Relaxed structures: Fm-3m RbBr(100) on P21/m Zn3Mo2O9(101)

4 cells of RbBr(100) on 1 of Zn3Mo2O9(101), with [001] along [010]; the film is strained by +3.4% and +0.1% in the plane and −0.1% along its normal. The learned potential PET-MAD placed the film on the substrate, for up to three pairs of terminations. DFT then relaxed up to 6 Å on each side of the interface, with the rest of the substrate held and the rest of the film rigid, and the same atoms of each slab alone.

The interface (24 Br, 20 Mo, 90 O, 24 Rb and 30 Zn atoms), relaxed in r2SCAN+rVV10:
188
Lattice="7.0909 0 0 0 13.7263 0 0 0 53.76" pbc="T T F"
O 3.315 4.448 7.105
O 0.233 4.451 7.105
O 1.769 7.979 7.317
Zn 5.32 4.207 7.455
O 5.32 2.349 7.943
Mo 1.774 4.28 8.005
O 0.238 10.192 8.325
O 3.307 10.189 8.326
Mo 1.771 9.203 8.482
O 1.774 2.662 8.698
Zn 5.316 9.909 8.724
O 1.77 12.913 8.742
O 5.315 5.265 9.054
Zn 3.441 12.197 9.149
O 5.323 8.091 9.156
Zn 0.1 12.199 9.152
O 1.775 5.406 9.363
O 5.316 11.692 9.422
Zn 1.773 0.92 9.547
Mo 5.317 1.601 9.545
O 3.887 0.571 9.691
O 6.75 0.574 9.692
Mo 5.319 6.621 10.139
O 1.77 8.428 10.072
O 5.315 2.841 10.787
Zn 1.773 6.646 10.875
O 3.884 6.517 11.172
O 6.753 6.511 11.171
O 0.324 11.649 11.193
O 3.221 11.648 11.192
Zn 5.315 11.471 11.384
O 1.773 1.427 11.487
O 5.319 9.645 12.106
Mo 1.772 11.468 12.207
O 0.34 3.694 12.591
O 3.205 3.694 12.591
Mo 1.773 2.65 12.739
Zn 5.318 3.384 12.66
O 1.773 6.431 12.845
O 1.773 9.859 12.882
O 5.318 12.623 12.921
Zn 0 5.763 13.219
Zn 3.545 5.763 13.219
O 1.773 12.63 13.516
O 5.318 1.668 13.556
O 5.318 5.096 13.593
Mo 5.318 8.877 13.699
O 3.886 7.832 13.847
O 6.751 7.832 13.847
Zn 1.773 8.143 13.778
Mo 5.318 0.05 14.246
O 1.773 1.869 14.32
O 5.318 10.116 14.945
Zn 1.773 0.066 15.071
O 0.341 5.211 15.334
O 3.205 5.211 15.334
O 3.886 13.545 15.277
O 6.75 13.545 15.277
Zn 5.318 4.964 15.54
O 1.773 8.64 15.666
O 5.318 3.161 16.291
Mo 1.773 4.98 16.365
Zn 5.318 10.614 16.833
O 0.34 10.924 16.764
O 3.205 10.924 16.764
Mo 1.773 9.879 16.912
O 1.773 13.661 17.018
O 1.773 3.362 17.055
O 5.318 6.127 17.095
Zn 0 12.993 17.392
Zn 3.545 12.993 17.392
O 1.773 6.133 17.69
O 5.318 8.898 17.729
O 5.318 12.326 17.766
Mo 5.318 2.381 17.872
O 3.886 1.336 18.02
O 6.751 1.336 18.02
Zn 1.773 1.646 17.951
Mo 5.318 7.28 18.419
O 1.773 9.099 18.493
O 5.318 3.62 19.118
Zn 1.773 7.296 19.244
O 3.886 7.049 19.45
O 6.75 7.049 19.45
O 0.341 12.441 19.507
O 3.205 12.441 19.507
Zn 5.318 12.194 19.714
O 1.773 2.144 19.839
O 5.318 10.39 20.464
Mo 1.773 12.21 20.538
O 0.34 4.427 20.937
O 3.205 4.427 20.937
Zn 5.318 4.117 21.007
Mo 1.773 3.383 21.085
O 1.773 7.164 21.191
O 1.773 10.592 21.228
O 5.318 13.356 21.268
Zn 0 6.497 21.565
Zn 3.545 6.497 21.565
O 5.318 2.401 21.902
O 5.318 5.829 21.939
O 1.773 13.363 21.863
Mo 5.318 9.61 22.045
Zn 1.773 8.876 22.124
O 3.881 8.567 22.191
O 6.755 8.566 22.191
Mo 5.319 0.789 22.586
O 1.773 2.627 22.688
O 5.319 10.858 23.282
Zn 1.775 0.795 23.377
O 3.885 0.574 23.617
O 6.754 0.575 23.616
O 3.195 5.541 23.579
O 0.35 5.556 23.585
Zn 5.319 5.428 23.84
O 1.771 9.571 23.974
O 5.322 3.627 24.601
Mo 1.775 5.571 24.628
O 5.309 6.981 24.959
Zn 5.32 11.446 25.216
O 1.774 0.65 25.326
O 0.356 11.71 25.287
O 3.194 11.705 25.288
Mo 1.773 10.643 25.353
O 1.787 7.078 25.496
Zn 3.6 0.086 25.715
Zn 7.034 0.09 25.706
O 1.77 4.25 25.831
O 5.329 9.665 25.92
Zn 1.774 2.391 26.071
O 5.319 13.162 26.126
Mo 5.32 3.16 26.307
Mo 5.322 7.977 26.413
O 3.791 2.189 26.562
O 6.848 2.185 26.561
O 1.773 9.704 26.864
O 5.32 4.653 27.136
O 6.78 7.614 27.348
Zn 1.776 7.759 27.323
O 3.867 7.631 27.361
Br 1.795 13.598 28.621
Rb 5.34 13.354 29.044
Rb 1.79 3.202 29.459
Rb 5.329 6.395 29.572
Br 1.78 6.713 29.573
Rb 1.814 10.315 29.615
Br 5.355 10.037 29.655
Br 5.333 2.89 29.771
Br 1.785 3.226 32.892
Rb 1.786 13.528 32.852
Br 5.331 13.452 32.861
Rb 5.331 3.14 33.014
Br 5.329 6.586 32.987
Rb 1.784 6.669 32.987
Rb 5.339 10.042 32.955
Br 1.793 10.105 32.987
Rb 1.785 3.198 36.359
Br 5.33 3.198 36.359
Br 1.785 6.63 36.359
Rb 5.33 6.63 36.359
Rb 1.785 10.061 36.359
Br 5.33 10.061 36.359
Br 1.785 13.493 36.359
Rb 5.33 13.493 36.359
Br 1.785 3.198 39.785
Rb 5.33 3.198 39.785
Rb 1.785 6.63 39.785
Br 5.33 6.63 39.785
Br 1.785 10.061 39.785
Rb 5.33 10.061 39.785
Rb 1.785 13.493 39.785
Br 5.33 13.493 39.785
Rb 1.797 3.206 43.221
Br 5.323 3.198 43.214
Br 1.778 6.629 43.214
Rb 5.342 6.638 43.221
Rb 1.797 10.069 43.221
Br 5.323 10.061 43.214
Br 1.778 13.492 43.214
Rb 5.342 13.501 43.221
Br 1.785 3.196 46.63
Rb 5.331 3.197 46.629
Rb 1.786 6.629 46.629
Br 5.33 6.628 46.63
Br 1.785 10.059 46.63
Rb 5.331 10.061 46.629
Rb 1.786 13.492 46.629
Br 5.33 13.491 46.63

The strained slab of Fm-3m RbBr(100) alone (24 Br and 24 Rb atoms), relaxed in r2SCAN+rVV10:
48
Lattice="7.0909 0 0 0 13.7263 0 0 0 30.24" pbc="T T F"
Rb 1.77 3.201 6.573
Br 5.317 3.203 6.567
Br 1.771 6.632 6.558
Rb 5.32 6.63 6.563
Rb 1.776 10.062 6.564
Br 5.319 10.063 6.562
Br 1.782 13.493 6.561
Rb 5.328 13.495 6.567
Br 1.78 3.209 9.977
Rb 5.322 3.207 9.969
Rb 1.784 6.632 9.963
Br 5.327 6.638 9.977
Br 1.786 10.067 9.978
Rb 5.333 10.066 9.965
Rb 1.794 13.497 9.967
Br 5.333 13.506 9.978
Rb 1.78 3.2 13.411
Br 5.325 3.2 13.411
Br 1.78 6.632 13.411
Rb 5.325 6.632 13.411
Rb 1.78 10.064 13.411
Br 5.325 10.064 13.411
Br 1.78 13.495 13.411
Rb 5.325 13.495 13.411
Br 1.78 3.2 16.837
Rb 5.325 3.2 16.837
Rb 1.78 6.632 16.837
Br 5.325 6.632 16.837
Br 1.78 10.064 16.837
Rb 5.325 10.064 16.837
Rb 1.78 13.495 16.837
Br 5.325 13.495 16.837
Rb 1.792 3.208 20.272
Br 5.318 3.2 20.265
Br 1.773 6.631 20.265
Rb 5.337 6.64 20.272
Rb 1.792 10.071 20.272
Br 5.318 10.063 20.265
Br 1.773 13.495 20.265
Rb 5.337 13.503 20.272
Br 1.779 3.199 23.682
Rb 5.326 3.2 23.681
Rb 1.78 6.631 23.681
Br 5.325 6.63 23.682
Br 1.779 10.062 23.682
Rb 5.326 10.063 23.681
Rb 1.78 13.494 23.681
Br 5.325 13.493 23.682
